Relaxed crystal structures

KIr2Si2 (I4/mmm), relaxed in r2SCAN:
{"group": "I4/mmm", "cell": {"a": 4.117, "c": 10.928}, "sites": [["K", "2a", 0, 0, 0], ["Ir", "4d", 0, 0.5, 0.25], ["Si", "4e", 0, 0, 0.358]]}

KPt2Si2 (I4/mmm), relaxed in r2SCAN:
{"group": "I4/mmm", "cell": {"a": 4.246, "c": 10.586}, "sites": [["K", "2a", 0, 0, 0], ["Pt", "4d", 0, 0.5, 0.25], ["Si", "4e", 0, 0, 0.3632]]}

KRh2B2 (I4/mmm), relaxed in r2SCAN:
{"group": "I4/mmm", "cell": {"a": 3.915, "c": 11.698}, "sites": [["K", "2a", 0, 0, 0], ["Rh", "4d", 0, 0.5, 0.25], ["B", "4e", 0, 0, 0.3068]]}

KPt2Be2 (I4/mmm), relaxed in r2SCAN:
{"group": "I4/mmm", "cell": {"a": 3.59, "c": 14.129}, "sites": [["K", "2a", 0, 0, 0], ["Be", "4d", 0, 0.5, 0.25], ["Pt", "4e", 0, 0, 0.3449]]}

KPt2Be2 (I4/mmm), relaxed in r2SCAN:
{"group": "I4/mmm", "cell": {"a": 4.086, "c": 11.786}, "sites": [["K", "2a", 0, 0, 0], ["Pt", "4d", 0, 0.5, 0.25], ["Be", "4e", 0, 0, 0.3201]]}

KPt2B2 (I4/mmm), relaxed in r2SCAN:
{"group": "I4/mmm", "cell": {"a": 3.991, "c": 11.757}, "sites": [["K", "2a", 0, 0, 0], ["Pt", "4d", 0, 0.5, 0.25], ["B", "4e", 0, 0, 0.3145]]}

KRu2B2 (I4/mmm), relaxed in r2SCAN:
{"group": "I4/mmm", "cell": {"a": 3.93, "c": 11.839}, "sites": [["K", "2a", 0, 0, 0], ["Ru", "4d", 0, 0.5, 0.25], ["B", "4e", 0, 0, 0.3048]]}

KOs2Si2 (I4/mmm), relaxed in r2SCAN:
{"group": "I4/mmm", "cell": {"a": 4.168, "c": 10.718}, "sites": [["K", "2a", 0, 0, 0], ["Os", "4d", 0, 0.5, 0.25], ["Si", "4e", 0, 0, 0.3568]]}
